Relaxed structures from a DFT study of the As vacancy at the As core of the 30° Shockley partial in GaAs (F-43m)

They can include metastable forms and reference structures, such as a clean host or a free molecule. Learned potentials proposed many of the starting structures, and made any amorphous part.

The defect in the dipole's cell (As287Ga288), relaxed in r2SCAN:
575
Lattice="21.4436 -19.6645 0.9696 20.3312 19.6645 -0.8532 0 0 16.0337" pbc="T T T"
As 12.494 9.401 -0.363
Ga 28.73 10.274 -0.282
As 17.192 6.129 -0.189
As 24.157 6.129 -0.153
Ga 19.513 6.939 -0.154
Ga 26.462 6.957 -0.204
As 19.489 9.393 -0.166
As 26.434 9.413 -0.207
Ga 14.826 10.211 -0.236
Ga 21.806 10.209 -0.159
As 14.852 12.673 -0.206
Ga 24.126 13.484 -0.154
Ga 17.254 3.676 -0.123
Ga 24.221 3.675 -0.099
As 21.812 12.663 -0.124
Ga 17.183 13.484 -0.133
As 24.162 15.934 -0.081
Ga 15.113 0.416 0.026
Ga 22.025 0.396 0.042
As 17.25 15.941 -0.044
Ga 19.583 16.77 -0.017
Ga 26.86 -2.864 0.235
Ga 12.879 -2.885 0.281
As 31.64 -3.591 0.395
Ga 31.62 -6.075 0.495
Ga 10.636 -6.007 0.511
As 8.378 -6.948 0.603
As 10.545 -3.513 0.564
Ga 6.144 -2.918 0.7
Ga 33.996 -2.81 0.862
As 6.422 -0.482 0.868
Ga 4.122 0.391 0.977
As 41.219 -0.432 1.115
Ga 38.934 0.411 1.172
As 4.284 2.847 1.211
As 34.163 -0.367 1.286
Ga 6.669 3.568 1.329
As 6.67 6.059 1.398
Ga 34.49 3.756 1.508
As 34.525 6.2 1.54
Ga 8.988 6.907 1.557
Ga 11.326 10.244 1.616
As 11.362 2.809 1.68
As 32.191 2.998 1.678
As 13.672 6.11 1.717
Ga 29.909 7.017 1.673
As 29.886 9.46 1.695
Ga 13.731 3.647 1.791
As 27.624 6.144 1.791
Ga 16.007 6.928 1.801
As 15.993 9.389 1.781
As 22.965 9.395 1.842
Ga 18.32 10.205 1.835
Ga 25.275 10.223 1.806
As 25.269 12.676 1.842
As 18.428 2.854 1.902
As 25.384 2.856 1.908
Ga 20.743 3.668 1.915
Ga 27.682 3.686 1.85
As 20.68 6.122 1.858
Ga 22.994 6.941 1.851
As 18.338 12.664 1.873
Ga 20.661 13.483 1.89
As 23.219 -0.426 2.043
As 30.044 -0.411 1.953
Ga 18.544 0.403 2.046
Ga 25.52 0.401 2.006
As 20.719 15.939 1.976
Ga 23.046 16.763 1.954
As 16.232 -0.416 2.07
Ga 11.871 0.465 2.064
As 18.738 -16.79 2.213
Ga 21.056 -15.967 2.18
As 21.04 -3.691 2.183
Ga 16.372 -2.87 2.198
Ga 23.354 -2.879 2.188
As 21.115 -13.511 2.257
Ga 16.5 -12.664 2.314
Ga 23.44 -12.7 2.27
As 16.501 -10.214 2.334
As 23.456 -10.241 2.293
Ga 18.812 -9.408 2.291
Ga 25.785 -9.438 2.338
As 18.786 -6.954 2.269
As 25.772 -6.976 2.306
Ga 14.131 -6.129 2.341
Ga 21.1 -6.146 2.255
As 14.069 -3.678 2.278
As 28.051 -3.687 2.282
Ga 30.37 -2.826 2.32
Ga 11.851 -9.363 2.449
Ga 28.094 -6.146 2.377
Ga 32.168 0.656 2.379
As 30.452 -10.276 2.484
As 11.812 -6.9 2.462
As 32.79 -6.942 2.535
Ga 7.243 -6.152 2.633
Ga 9.351 -2.408 2.611
As 7.239 -3.709 2.713
Ga 35.13 -6.154 2.756
As 35.187 -3.694 2.845
Ga 37.543 -2.893 2.937
As 2.902 -0.439 2.945
Ga 7.873 -0.057 2.892
Ga 0.604 0.407 3.019
As 37.787 -0.438 3.154
Ga 35.505 0.368 3.254
As 7.877 2.582 3.296
As 35.619 2.858 3.462
Ga 10.132 3.569 3.64
As 10.165 6.055 3.595
Ga 33.371 7.021 3.553
As 12.492 9.394 3.647
Ga 31.085 3.856 3.69
As 31.049 6.272 3.68
Ga 12.487 6.917 3.7
Ga 28.733 10.24 3.723
As 14.917 2.846 3.841
As 28.843 2.863 3.841
As 17.184 6.118 3.822
Ga 26.465 6.954 3.801
As 19.484 9.387 3.842
As 26.43 9.406 3.799
Ga 14.821 10.213 3.774
Ga 21.802 10.204 3.85
As 14.844 12.678 3.804
As 21.916 2.849 3.928
Ga 17.247 3.664 3.887
Ga 24.22 3.669 3.906
As 24.159 6.124 3.853
Ga 19.507 6.931 3.854
As 21.807 12.658 3.887
Ga 17.176 13.485 3.879
Ga 24.119 13.478 3.865
As 19.748 -0.422 4.041
Ga 22.049 0.396 4.031
Ga 28.915 0.38 3.977
As 17.236 15.944 3.974
As 24.146 15.928 3.954
Ga 19.568 16.772 3.991
As 26.63 -0.426 4.052
Ga 15.037 0.401 4.056
As 22.21 -16.794 4.173
Ga 17.583 -15.965 4.231
Ga 24.551 -15.985 4.181
As 17.559 -3.689 4.197
As 24.532 -3.703 4.215
Ga 19.865 -2.875 4.172
Ga 26.849 -2.873 4.25
As 12.682 -0.45 4.186
As 17.643 -13.505 4.3
As 24.603 -13.524 4.27
Ga 19.956 -12.69 4.266
Ga 26.943 -12.727 4.339
As 19.969 -10.232 4.291
Ga 15.341 -9.399 4.344
Ga 22.288 -9.422 4.291
As 15.312 -6.952 4.325
As 22.268 -6.965 4.267
Ga 24.591 -6.159 4.293
Ga 17.619 -6.142 4.269
Ga 12.882 -2.909 4.287
As 26.96 -10.256 4.355
As 13.031 -10.2 4.418
As 29.297 -6.946 4.408
As 31.655 -3.589 4.399
Ga 29.287 -9.423 4.46
Ga 10.638 -6.072 4.472
Ga 31.626 -6.075 4.5
As 10.551 -3.583 4.474
As 8.374 -6.98 4.615
Ga 6.119 -2.916 4.762
Ga 34.034 -2.847 4.854
As 6.39 -0.47 4.873
Ga 4.091 0.397 4.946
Ga 32.249 0.653 4.864
As 41.182 -0.427 5.117
Ga 38.886 0.412 5.2
As 4.274 2.85 5.208
Ga 6.657 3.582 5.248
As 34.372 -0.432 5.28
As 6.666 6.071 5.364
Ga 34.509 3.762 5.479
As 34.531 6.204 5.534
As 32.227 2.978 5.64
Ga 8.986 6.91 5.559
Ga 11.324 10.245 5.623
As 11.385 2.785 5.717
As 13.676 6.106 5.733
Ga 29.903 7.013 5.712
As 29.887 9.449 5.717
Ga 13.718 3.643 5.818
Ga 27.672 3.685 5.828
As 27.618 6.141 5.799
Ga 16.006 6.93 5.812
As 15.993 9.389 5.788
Ga 18.319 10.203 5.843
Ga 25.267 10.198 5.817
As 30.239 -0.354 5.948
As 18.435 2.852 5.908
As 25.377 2.852 5.916
Ga 20.748 3.665 5.922
As 20.68 6.118 5.865
Ga 22.992 6.932 5.856
As 22.957 9.383 5.85
As 25.253 12.644 5.857
As 18.336 12.66 5.879
Ga 20.656 13.481 5.899
As 16.284 -0.428 6.035
Ga 18.581 0.401 6.021
Ga 25.483 0.397 6.04
As 20.703 15.938 5.984
Ga 23.017 16.775 5.969
As 23.193 -0.43 6.06
As 18.726 -16.788 6.223
Ga 21.048 -15.966 6.186
As 21.036 -3.693 6.19
Ga 16.392 -2.881 6.192
Ga 23.349 -2.882 6.196
As 21.11 -13.509 6.263
Ga 16.504 -12.663 6.315
Ga 23.436 -12.696 6.27
As 16.501 -10.214 6.339
As 23.455 -10.236 6.298
Ga 18.812 -9.408 6.297
Ga 25.786 -9.43 6.345
As 18.785 -6.955 6.275
As 25.778 -6.966 6.314
Ga 14.148 -6.16 6.336
Ga 21.098 -6.147 6.262
As 14.098 -3.71 6.265
As 28.073 -3.667 6.287
Ga 30.398 -2.789 6.318
Ga 11.576 0.384 6.273
Ga 11.867 -9.417 6.433
As 11.843 -6.973 6.417
Ga 28.104 -6.131 6.383
As 30.45 -10.275 6.49
As 32.786 -6.941 6.544
Ga 9.526 -3.008 6.642
Ga 7.224 -6.208 6.65
As 7.221 -3.779 6.736
Ga 35.124 -6.153 6.774
As 35.17 -3.691 6.878
As 2.87 -0.425 6.929
Ga 37.52 -2.878 6.954
Ga 0.585 0.413 7.002
Ga 7.334 0.389 6.992
As 37.704 -0.416 7.195
As 9.509 -0.63 7.301
Ga 35.407 0.451 7.335
As 7.765 2.815 7.32
As 35.596 2.913 7.482
Ga 10.146 3.586 7.643
As 10.154 6.069 7.606
Ga 33.373 6.995 7.562
Ga 31.086 3.73 7.678
As 31.07 6.181 7.679
Ga 12.484 6.925 7.707
As 12.491 9.4 7.654
Ga 28.723 10.226 7.737
As 14.951 2.847 7.846
As 28.813 2.882 7.841
As 17.196 6.128 7.829
Ga 26.458 6.936 7.812
As 26.426 9.386 7.81
Ga 14.824 10.21 7.781
As 14.848 12.672 7.81
Ga 28.996 0.437 7.914
As 21.916 2.846 7.939
Ga 17.262 3.676 7.894
Ga 24.22 3.667 7.916
As 24.152 6.119 7.863
Ga 19.515 6.938 7.863
As 19.486 9.391 7.851
Ga 21.802 10.204 7.859
As 21.801 12.659 7.897
Ga 17.177 13.483 7.883
Ga 24.112 13.476 7.873
As 26.695 -0.415 8.031
Ga 15.202 0.406 8.049
Ga 22.033 0.392 8.047
As 17.236 15.941 7.972
As 24.134 15.928 7.953
Ga 19.563 16.773 7.999
As 12.958 -0.467 8.124
As 19.735 -0.423 8.054
As 22.203 -16.791 8.176
Ga 17.58 -15.955 8.244
Ga 24.542 -15.973 8.184
As 17.561 -3.692 8.206
As 24.537 -3.695 8.222
Ga 19.865 -2.876 8.181
As 17.637 -13.497 8.312
As 24.597 -13.516 8.272
Ga 19.953 -12.685 8.275
Ga 26.941 -12.738 8.333
As 19.966 -10.228 8.301
Ga 22.287 -9.418 8.298
As 15.313 -6.964 8.336
As 22.268 -6.961 8.276
Ga 24.592 -6.153 8.3
Ga 17.618 -6.146 8.278
Ga 12.973 -2.929 8.293
Ga 26.857 -2.865 8.251
As 26.959 -10.262 8.356
As 13.029 -10.224 8.43
Ga 15.338 -9.414 8.355
As 29.293 -6.945 8.416
As 31.64 -3.588 8.411
Ga 29.284 -9.422 8.466
Ga 10.727 -6.303 8.487
Ga 31.62 -6.073 8.51
As 10.746 -3.899 8.508
As 8.389 -7.009 8.624
Ga 6.103 -2.904 8.755
Ga 33.996 -2.807 8.877
As 6.151 -0.44 8.94
Ga 3.912 0.424 9.001
As 41.198 -0.427 9.111
Ga 38.917 0.414 9.177
As 4.226 2.87 9.232
As 34.168 -0.363 9.302
Ga 6.595 3.655 9.314
As 6.645 6.119 9.399
Ga 34.488 3.763 9.529
As 34.52 6.209 9.565
Ga 8.984 6.922 9.573
Ga 11.325 10.25 9.631
As 11.433 2.798 9.697
As 32.191 2.999 9.697
As 13.691 6.126 9.733
Ga 29.908 6.995 9.692
As 29.893 9.43 9.713
As 9.584 -0.631 9.847
Ga 13.744 3.668 9.809
As 27.621 6.131 9.809
Ga 16.016 6.943 9.818
As 15.998 9.4 9.798
Ga 25.271 10.205 9.822
As 18.442 2.855 9.918
As 25.381 2.85 9.926
Ga 20.751 3.67 9.931
Ga 27.679 3.676 9.868
As 20.683 6.122 9.874
Ga 22.995 6.936 9.868
As 22.962 9.388 9.858
Ga 18.322 10.21 9.852
As 18.332 12.667 9.89
As 25.265 12.653 9.856
Ga 20.651 13.483 9.909
As 30.044 -0.409 9.971
Ga 25.514 0.396 10.024
As 20.694 15.939 9.994
Ga 23.007 16.77 9.976
As 16.323 -0.424 10.079
As 23.212 -0.428 10.061
Ga 11.781 0.38 10.079
Ga 18.603 0.405 10.057
As 18.728 -16.787 10.226
Ga 21.045 -15.96 10.191
As 21.034 -3.69 10.203
Ga 16.416 -2.877 10.213
Ga 23.35 -2.881 10.206
As 21.11 -13.505 10.27
Ga 16.497 -12.663 10.334
Ga 23.434 -12.693 10.28
As 23.452 -10.236 10.306
Ga 18.808 -9.407 10.31
Ga 25.782 -9.437 10.349
As 18.781 -6.953 10.29
As 25.769 -6.974 10.321
Ga 21.097 -6.146 10.273
As 14.132 -3.716 10.297
As 28.049 -3.685 10.299
Ga 30.37 -2.824 10.337
As 16.495 -10.213 10.358
Ga 14.162 -6.167 10.355
Ga 28.092 -6.144 10.394
Ga 32.171 0.657 10.399
As 30.448 -10.265 10.499
Ga 11.885 -9.461 10.473
As 11.88 -7.036 10.486
Ga 9.571 -3.022 10.462
As 32.789 -6.937 10.551
Ga 7.238 -6.19 10.644
As 7.249 -3.75 10.709
Ga 35.13 -6.151 10.773
As 35.185 -3.692 10.862
Ga 7.494 0.358 10.888
Ga 37.539 -2.889 10.957
As 2.781 -0.43 10.982
Ga 0.516 0.417 11.046
As 37.793 -0.435 11.175
Ga 35.508 0.371 11.274
As 7.81 2.795 11.304
As 35.618 2.863 11.483
Ga 10.179 3.581 11.626
As 10.167 6.068 11.603
Ga 33.372 7.021 11.597
Ga 31.086 3.854 11.712
As 31.049 6.27 11.705
Ga 12.491 6.932 11.708
As 12.494 9.406 11.662
Ga 28.734 10.228 11.735
As 14.947 2.855 11.848
As 17.197 6.13 11.837
Ga 26.464 6.949 11.818
As 26.431 9.398 11.815
Ga 14.824 10.22 11.79
As 14.843 12.684 11.822
As 21.916 2.849 11.948
As 28.843 2.862 11.862
Ga 17.261 3.676 11.9
Ga 24.219 3.668 11.925
As 24.159 6.122 11.871
Ga 19.516 6.94 11.871
As 19.49 9.394 11.858
Ga 21.806 10.209 11.866
As 21.81 12.663 11.9
Ga 17.175 13.489 11.898
Ga 24.122 13.484 11.872
As 24.16 15.936 11.944
Ga 15.136 0.408 12.045
Ga 28.913 0.38 11.996
As 17.231 15.946 11.994
Ga 19.561 16.775 12.016
As 12.869 -0.436 12.124
As 19.754 -0.42 12.079
As 26.626 -0.427 12.072
Ga 22.052 0.396 12.058
As 22.181 -16.787 12.192
Ga 24.515 -15.961 12.207
As 17.561 -3.686 12.236
As 24.529 -3.704 12.234
Ga 19.867 -2.873 12.2
Ga 17.582 -15.962 12.252
As 17.642 -13.502 12.322
As 24.588 -13.506 12.289
Ga 19.956 -12.688 12.286
As 19.967 -10.23 12.312
Ga 22.287 -9.422 12.311
As 22.265 -6.965 12.287
Ga 24.59 -6.162 12.313
Ga 17.619 -6.139 12.298
Ga 12.947 -2.893 12.279
Ga 26.846 -2.873 12.269
Ga 26.926 -12.708 12.362
As 26.955 -10.243 12.374
Ga 15.338 -9.399 12.376
As 15.311 -6.95 12.367
As 29.297 -6.941 12.425
As 31.656 -3.587 12.417
As 13.03 -10.201 12.488
Ga 29.286 -9.417 12.478
Ga 10.71 -6.196 12.478
Ga 31.626 -6.072 12.517
As 10.688 -3.768 12.481
As 8.398 -6.999 12.618
Ga 6.136 -2.884 12.744
Ga 34.035 -2.846 12.873
As 6.254 -0.426 12.877
Ga 32.253 0.651 12.883
Ga 3.989 0.409 12.962
As 41.172 -0.425 13.171
Ga 38.879 0.411 13.237
As 4.24 2.861 13.224
As 34.376 -0.432 13.3
Ga 6.61 3.631 13.299
As 6.654 6.102 13.396
Ga 34.51 3.762 13.506
As 34.533 6.205 13.571
Ga 8.989 6.914 13.571
Ga 11.325 10.248 13.64
As 9.44 -0.568 13.682
As 11.427 2.807 13.693
As 32.229 2.978 13.661
As 13.69 6.128 13.738
Ga 29.904 7.025 13.734
As 29.885 9.465 13.741
Ga 13.734 3.671 13.808
Ga 27.673 3.69 13.848
As 27.62 6.147 13.819
Ga 16.015 6.944 13.823
As 16.001 9.401 13.804
Ga 25.273 10.21 13.829
As 18.436 2.856 13.927
As 25.377 2.855 13.936
Ga 20.748 3.668 13.941
As 20.683 6.122 13.883
Ga 22.995 6.938 13.874
As 22.963 9.39 13.866
Ga 18.326 10.211 13.859
As 18.343 12.667 13.895
As 25.266 12.658 13.859
Ga 20.663 13.487 13.914
As 30.24 -0.354 13.966
As 20.719 15.943 13.995
Ga 23.039 16.776 13.971
As 16.281 -0.417 14.077
As 23.192 -0.429 14.088
Ga 11.593 0.37 14.058
Ga 18.578 0.406 14.064
Ga 25.482 0.4 14.062
As 18.723 -16.788 14.245
Ga 21.044 -15.964 14.214
As 21.035 -3.691 14.218
Ga 16.38 -2.869 14.23
Ga 23.349 -2.882 14.218
As 21.11 -13.507 14.286
Ga 16.505 -12.66 14.341
Ga 23.436 -12.694 14.3
As 23.456 -10.236 14.321
Ga 18.812 -9.406 14.321
As 18.783 -6.952 14.304
As 25.779 -6.968 14.335
Ga 21.098 -6.146 14.285
As 14.078 -3.681 14.312
As 28.073 -3.667 14.305
Ga 30.398 -2.789 14.337
As 16.5 -10.21 14.369
Ga 25.788 -9.433 14.372
Ga 14.132 -6.131 14.37
Ga 28.104 -6.132 14.402
As 30.45 -10.271 14.506
Ga 11.855 -9.366 14.503
As 11.818 -6.906 14.529
Ga 9.532 -2.84 14.472
As 32.787 -6.939 14.562
Ga 7.237 -6.179 14.633
As 7.262 -3.752 14.697
Ga 35.125 -6.151 14.793
As 35.172 -3.691 14.898
Ga 7.574 0.348 14.893
Ga 37.522 -2.88 14.977
As 2.904 -0.429 14.992
Ga 0.612 0.41 15.054
As 37.705 -0.419 15.229
As 7.788 2.793 15.313
Ga 35.409 0.446 15.359
As 35.601 2.906 15.502
Ga 10.137 3.588 15.587
As 10.163 6.071 15.616
Ga 33.368 7.015 15.592
Ga 31.087 3.737 15.696
As 31.069 6.191 15.7
Ga 12.488 6.926 15.713
Ga 28.999 0.44 15.93
As 14.934 2.857 15.852
As 28.815 2.887 15.859
As 26.699 -0.414 16.048
As 21.916 2.85 15.958
As 12.811 -0.438 16.079
As 19.722 -0.419 16.093
As 22.212 -16.792 16.201
Ga 24.552 -15.979 16.217
As 17.549 -3.684 16.238
As 24.541 -3.695 16.24
Ga 19.857 -2.872 16.207
Ga 17.583 -15.958 16.267
As 17.642 -13.5 16.332
As 24.603 -13.522 16.302
Ga 19.956 -12.687 16.297
As 19.972 -10.23 16.32
Ga 22.29 -9.419 16.32
As 22.273 -6.962 16.295
Ga 24.595 -6.153 16.32
Ga 17.61 -6.138 16.304
Ga 26.949 -12.748 16.38
As 26.963 -10.271 16.388
Ga 15.333 -9.395 16.38
As 15.299 -6.944 16.366
As 29.294 -6.949 16.435
As 13.021 -10.195 16.475
Ga 29.287 -9.427 16.486
